Relaxed surfaces of Ga2O3 (Pnma)

Miller indices refer to the conventional cell with roughly a = 5.8 Å, b = 3.0 Å, c = 11.9 Å. A slab's termination, or an adsorbate's site, needn't be the most stable one. Unless it was free, the lattice is the bulk crystal's, which may come from another functional.

A (001) slab (8 Ga and 12 O atoms), relaxed in PBEsol:
20
Lattice="3.0476 0 0 0 5.8173 0 0 0 23.9783" pbc="T T F"
O 0.762 0.933 6.972
O 0.762 3.439 6.987
Ga 2.286 2.184 7.255
Ga 0.762 5.098 7.849
O 2.286 5.109 8.911
O 2.286 2.169 9.153
Ga 0.762 2.204 10.176
Ga 2.286 5.038 10.863
O 0.762 3.825 11.027
O 0.762 0.575 11.072
O 2.286 5.243 12.906
O 2.286 1.992 12.952
Ga 0.762 0.779 13.115
Ga 2.286 3.613 13.802
O 0.762 3.648 14.825
O 0.762 0.708 15.067
Ga 2.286 0.719 16.13
Ga 0.762 3.634 16.723
O 2.286 2.379 16.991
O 2.286 4.884 17.006

A (210) slab (40 Ga and 60 O atoms), relaxed in PBEsol:
100
Lattice="8.4257 0 0 0 11.8875 0 0 0 24.4723" pbc="T T F"
O 1.716 3.184 7.769
O 3.759 8.892 7.762
O 6.306 2.963 7.9
O 8.163 4.799 7.864
O 0.008 9.009 7.85
O 1.913 10.756 7.878
O 3.932 0.769 8.005
O 0.336 1.016 7.966
O 6.189 6.917 7.955
Ga 8.19 2.873 8.084
Ga 1.859 8.819 8.07
Ga 8.323 10.988 8.102
Ga 6.283 4.987 8.237
O 4.337 5.157 8.174
O 2.162 6.815 8.152
Ga 4.287 7.097 8.24
O 6.449 11.088 8.17
Ga 2.197 1.443 8.311
Ga 1.566 4.976 8.349
Ga 3.761 10.756 8.401
Ga 5.306 1.768 8.921
Ga 7.405 7.903 8.944
O 4.093 2.836 9.939
O 8.3 2.903 10.009
O 2.005 8.863 9.987
Ga 6.235 10.839 10.031
O 1.93 1.016 10.124
Ga 4.18 4.786 10.136
O 6.122 4.964 10.131
O 6.297 8.89 10.077
O 8.313 11.031 10.091
O 2.169 5.042 10.159
O 4.053 6.923 10.157
O 0.038 6.956 10.178
O 4.321 10.853 10.158
O 6.363 0.956 10.278
Ga 2.025 6.995 10.257
Ga 0.026 1.068 10.423
Ga 7.31 3.986 11.108
Ga 1.033 9.945 11.076
Ga 3.084 1.949 11.216
Ga 5.208 7.922 11.208
O 3.916 4.812 12.067
Ga 8.199 7.063 12.096
Ga 4.034 10.803 12.097
O 6.062 10.951 12.129
O 6.207 2.998 12.235
O 1.836 6.861 12.215
O 4.03 8.889 12.238
O 8.35 8.98 12.217
O 2.107 10.912 12.199
O 4.175 0.936 12.343
O 8.131 0.976 12.273
O 1.887 2.908 12.255
O 8.401 5.027 12.257
Ga 6.203 1.084 12.376
Ga 2.038 4.824 12.376
O 6.321 7.075 12.406
Ga 5.03 3.965 13.264
Ga 7.154 9.939 13.256
Ga 0.778 1.942 13.396
Ga 2.927 7.902 13.365
Ga 1.786 10.82 14.049
Ga 8.212 4.892 14.216
O 3.874 10.931 14.194
O 5.916 1.035 14.315
O 1.774 4.932 14.294
O 6.184 4.964 14.315
O 8.068 6.845 14.313
O 4.115 6.924 14.341
Ga 6.057 7.102 14.336
O 8.308 10.871 14.349
O 1.925 0.856 14.381
Ga 4.003 1.048 14.441
O 3.941 2.998 14.395
O 8.233 3.025 14.485
O 1.938 8.985 14.463
O 6.145 9.051 14.533
Ga 2.833 3.984 15.529
Ga 4.931 10.12 15.551
Ga 6.476 1.131 16.071
Ga 0.245 6.912 16.124
Ga 5.951 4.79 16.232
Ga 3.955 6.9 16.235
Ga 8.04 10.445 16.162
O 3.789 0.8 16.302
O 8.075 5.073 16.32
O 5.9 6.731 16.298
Ga 1.915 0.9 16.37
Ga 8.378 3.068 16.402
Ga 2.048 9.014 16.389
O 4.048 4.971 16.517
O 1.476 10.872 16.506
O 6.305 11.119 16.467
O 8.325 1.131 16.595
O 1.804 2.878 16.622
O 2.074 7.088 16.609
O 3.931 8.924 16.572
O 6.478 2.996 16.71
O 0.095 8.704 16.703

A (100) slab (16 Ga and 24 O atoms), relaxed in PBEsol:
40
Lattice="3.0476 0 0 0 11.8875 0 0 0 24.4318" pbc="T T F"
O 2.286 2.7 6.873
O 2.286 0.049 7.05
O 2.286 6.352 7.136
Ga 0.762 1.346 7.222
Ga 2.286 4.468 7.512
O 0.762 9.268 7.968
Ga 0.762 7.114 8.249
Ga 2.286 10.364 8.166
O 0.762 4.666 8.587
O 0.762 1.263 9.041
O 2.286 7.122 9.516
O 2.286 10.981 10.027
Ga 2.286 1.112 10.153
Ga 0.762 3.947 10.313
O 2.286 3.008 10.353
Ga 2.286 7.787 11.248
O 0.762 8.831 11.267
Ga 0.762 10.758 11.408
O 0.762 0.906 11.539
O 0.762 4.953 11.809
O 2.286 10.897 12.623
O 2.286 6.85 12.893
Ga 2.286 4.814 13.024
Ga 0.762 1.843 13.183
O 2.286 2.887 13.165
O 0.762 8.952 14.078
Ga 2.286 9.89 14.119
Ga 0.762 7.056 14.278
O 0.762 5.037 14.405
O 0.762 1.178 14.916
O 2.286 7.207 15.39
O 2.286 10.609 15.844
Ga 2.286 1.171 16.182
Ga 0.762 4.42 16.266
O 2.286 3.324 16.464
Ga 0.762 10.412 16.92
Ga 2.286 7.29 17.209
O 0.762 0.408 17.296
O 0.762 5.993 17.381
O 0.762 8.644 17.559

A (111) slab (32 Ga and 48 O atoms), relaxed in PBEsol:
80
Lattice="6.5673 0 0 1.4143 12.1902 0 0 0 24.3868" pbc="T T F"
O 0.839 5.778 6.993
O 5.256 3.691 7.146
O 7.475 9.621 7.649
O 2.808 11.815 7.605
O 3.43 1.162 7.665
Ga 2.175 4.975 7.763
Ga 5.762 5.342 7.794
O 5.478 7.305 8.083
Ga 4.832 2.279 8.175
Ga 1.683 1.483 8.285
Ga 7.744 11.241 8.406
Ga 4.359 11.272 8.353
O 3.729 5.546 8.454
O 1.614 3.378 8.551
Ga 6.985 8.254 8.697
O 6.335 1.182 8.76
Ga 3.821 7.553 8.941
O 3.735 9.508 9.083
O 5.937 11.349 9.161
O 1.933 7.32 9.404
O 6.083 5.078 9.699
O 4.197 2.931 9.859
O 2.095 0.837 10.088
Ga 0.925 4.009 10.185
O 1.599 11.078 10.338
Ga 4.295 4.776 10.363
O 6.305 8.836 10.419
O 4.15 6.826 10.743
Ga 3.047 9.952 10.756
Ga 0.301 0.825 10.854
Ga 6.233 10.69 10.943
Ga 3.549 1.615 10.953
O 2.378 4.853 11.018
O 6.806 2.703 11.259
Ga 2.182 6.823 11.309
O 4.973 0.525 11.497
Ga 5.655 7.581 11.577
O 4.453 10.667 11.694
O 2.314 8.673 11.869
O 7.044 6.524 12.132
O 4.676 4.47 12.255
O 2.839 2.321 12.518
O 0.7 0.327 12.693
Ga 6.066 3.414 12.81
O 6.748 10.469 12.89
Ga 2.971 4.172 13.078
O 4.914 8.291 13.128
Ga 5.488 0.305 13.444
O 2.775 6.142 13.369
Ga 1.604 9.38 13.434
Ga 4.852 10.17 13.533
Ga 2.106 1.042 13.631
O 1.003 4.169 13.643
O 5.416 2.159 13.968
Ga 0.858 6.219 14.024
O 4.969 12.106 14.049
Ga 4.228 6.985 14.201
O 3.058 10.157 14.299
O 0.956 8.064 14.528
O 5.637 5.916 14.688
O 3.22 3.675 14.983
O 7.197 11.836 15.225
O 1.418 1.487 15.304
Ga 1.332 3.442 15.446
O 5.385 9.812 15.626
Ga 4.735 2.74 15.69
O 3.539 7.616 15.836
O 1.424 5.449 15.933
Ga 2.208 11.913 16.034
Ga 5.391 11.944 15.981
Ga 3.47 9.511 16.101
Ga 6.888 8.715 16.211
O 6.242 3.689 16.304
Ga 5.958 5.653 16.593
Ga 2.978 6.019 16.624
O 4.245 1.373 16.738
O 1.723 9.832 16.722
O 3.759 11.369 16.782
O 6.464 7.303 17.24
O 4.314 5.216 17.394

A (113) slab (40 Ga and 60 O atoms), relaxed in PBEsol:
100
Lattice="6.5673 0 0 -2.3244 14.3841 0 0 0 26.9545" pbc="T T F"
O 3.001 12.005 7.052
O -1.322 14.129 7.343
Ga -2.023 12.555 7.867
Ga 1.466 12.078 7.978
O -0.388 11.498 8.141
O 2.716 2.004 8.247
Ga 1.229 0.93 8.654
Ga 4.353 1.303 8.765
O 1.343 13.818 8.827
O 4.791 3.299 8.887
O 0.145 5.738 9.146
O 1.71 10.687 9.275
O 5.992 0.905 9.381
Ga 3.009 3.433 9.575
O 2.239 7.785 9.74
O 3.992 12.505 9.738
Ga -0.341 4.125 9.755
Ga -0.117 10.515 9.817
O 1.178 3.026 10.063
Ga 3.269 10.887 10.236
Ga 3.601 6.867 10.32
Ga 0.644 7.012 10.344
O 4.743 9.742 10.284
O 1.558 0.278 10.482
O 3.06 5.086 10.506
Ga 0.716 13.543 10.542
Ga 3.906 14.045 10.869
O 3.504 2.126 10.978
O 5.238 7.023 11.049
O -0.035 11.938 11.044
O 0.397 8.952 11.233
O 5.609 4.165 11.566
O 2.15 13.758 11.638
Ga 1.645 1.901 11.675
Ga 5.13 8.763 11.988
O 2.616 10.917 11.984
Ga 4.945 2.541 12.079
O 0.948 6.225 12.097
O -0.214 1.324 12.151
Ga 2.347 5.039 12.239
Ga 1.848 9.293 12.375
O 3.291 8.113 12.503
O 4.407 13.101 12.626
Ga -0.814 5.672 12.706
Ga -0.716 11.94 12.746
O 1.669 3.461 12.853
O 2.089 0.665 13.136
Ga 2.515 12.52 13.089
O -1.41 10.271 13.163
O 3.818 5.436 13.328
O -0.989 7.428 13.626
O 4.239 2.593 13.791
O 0.74 12.199 13.819
Ga 0.314 0.344 13.866
O 1.16 9.403 14.101
Ga 3.545 0.924 14.209
Ga 3.643 7.192 14.249
O 2.664 14.148 14.328
O -0.462 4.752 14.452
Ga 0.981 3.571 14.579
Ga 0.481 7.825 14.716
O 3.042 11.54 14.803
O 1.881 6.639 14.858
Ga 4.451 10.323 14.875
O 0.213 1.947 14.97
Ga 4.266 4.101 14.966
Ga 1.183 10.963 15.279
O -1.646 13.49 15.316
O 3.787 8.699 15.388
O 2.431 3.912 15.721
O 2.864 0.926 15.91
O 4.158 5.841 15.905
O -0.675 10.738 15.976
Ga 3.165 13.203 16.085
O -0.231 7.778 16.449
Ga -0.212 13.705 16.413
O 1.271 12.586 16.473
Ga 2.184 5.852 16.61
Ga -0.772 5.998 16.634
Ga 6.127 1.977 16.719
O 4.653 3.122 16.671
O 1.651 9.838 16.892
Ga 2.946 2.349 17.137
O 5.404 0.359 17.216
O 0.59 5.079 17.214
Ga 3.17 8.739 17.2
Ga -0.18 9.431 17.379
O 3.403 11.959 17.573
O 1.119 2.177 17.679
O 2.683 7.126 17.808
O 4.605 9.565 18.067
O -0.839 13.43 18.127
Ga -1.525 11.561 18.189
Ga 1.6 11.934 18.3
O 0.112 10.86 18.708
O 3.216 1.366 18.813
Ga 1.363 0.786 18.976
Ga 4.851 0.309 19.087
O 1.826 13.12 19.611
O 6.395 0.859 19.903

A (110) slab (32 Ga and 48 O atoms), relaxed in PBEsol:
80
Lattice="6.5673 0 0 0 11.8875 0 0 0 25.5578" pbc="T T F"
O 3.502 0.837 7.022
O 1.376 2.906 7.511
O 1.502 11.088 7.624
Ga 1.825 1.188 7.804
Ga 4.79 1.571 7.956
O 6.068 8.968 8.126
O 6.361 0.811 8.441
O 6.054 5.098 8.451
Ga 6.373 10.697 8.509
Ga 2.895 10.453 8.55
Ga 0.897 4.026 8.835
O 4.214 2.907 9.084
O 4.056 6.85 9.057
Ga 4.418 4.927 9.22
O 4.466 11.024 9.159
Ga 5.596 7.854 9.458
O 2.269 9.052 9.615
O 2.163 0.893 9.736
O 2.381 5.016 9.673
Ga 2.342 7.054 9.815
O 0.307 2.987 10.358
O 0.506 7.091 10.378
O 0.192 10.953 10.435
Ga 0.377 1.091 10.51
Ga 3.544 1.881 10.496
O 4.895 8.848 10.977
O 4.675 4.918 11.109
Ga 1.613 9.936 11.134
Ga 4.816 10.775 11.084
O 4.996 0.91 11.197
Ga 6.153 4 11.7
O 2.74 6.861 11.723
O 2.803 2.895 11.823
Ga 2.892 4.818 11.799
O 3.043 10.848 11.842
Ga 0.759 7.021 12.329
Ga 4.223 7.836 12.347
O 0.729 0.963 12.421
O 0.981 5.016 12.444
O 0.863 8.94 12.469
O 5.452 2.996 13.089
O 5.587 6.907 13.137
O 5.334 10.959 13.113
Ga 5.557 1.077 13.229
Ga 2.092 1.893 13.211
O 3.272 4.904 13.715
O 3.512 8.839 13.735
O 3.575 0.917 13.834
Ga 3.423 10.762 13.759
Ga 0.162 9.944 13.858
Ga 4.702 3.993 14.424
O 1.319 6.854 14.361
O 1.64 10.862 14.449
Ga 1.5 4.831 14.474
O 1.42 2.904 14.581
Ga 5.938 7.034 15.048
O 6.123 5.01 15.122
Ga 2.771 7.825 15.061
O 5.809 1.147 15.179
O 6.009 8.931 15.2
Ga 3.973 1.111 15.742
O 4.152 6.837 15.821
O 4.046 3.108 15.943
O 3.934 10.959 15.884
Ga 0.719 1.911 16.1
Ga 1.897 10.871 16.338
O 1.849 5.08 16.399
O 2.259 0.906 16.501
O 2.101 8.851 16.474
Ga 5.419 9.97 16.722
Ga 3.42 4.509 17.008
Ga 6.509 4.753 17.049
O 6.522 6.755 17.116
O 0.261 11.041 17.106
O 0.248 3.025 17.432
Ga 1.525 7.514 17.602
Ga 4.491 7.131 17.753
O 4.813 5.144 17.934
O 4.939 8.849 18.047
O 2.813 6.78 18.536
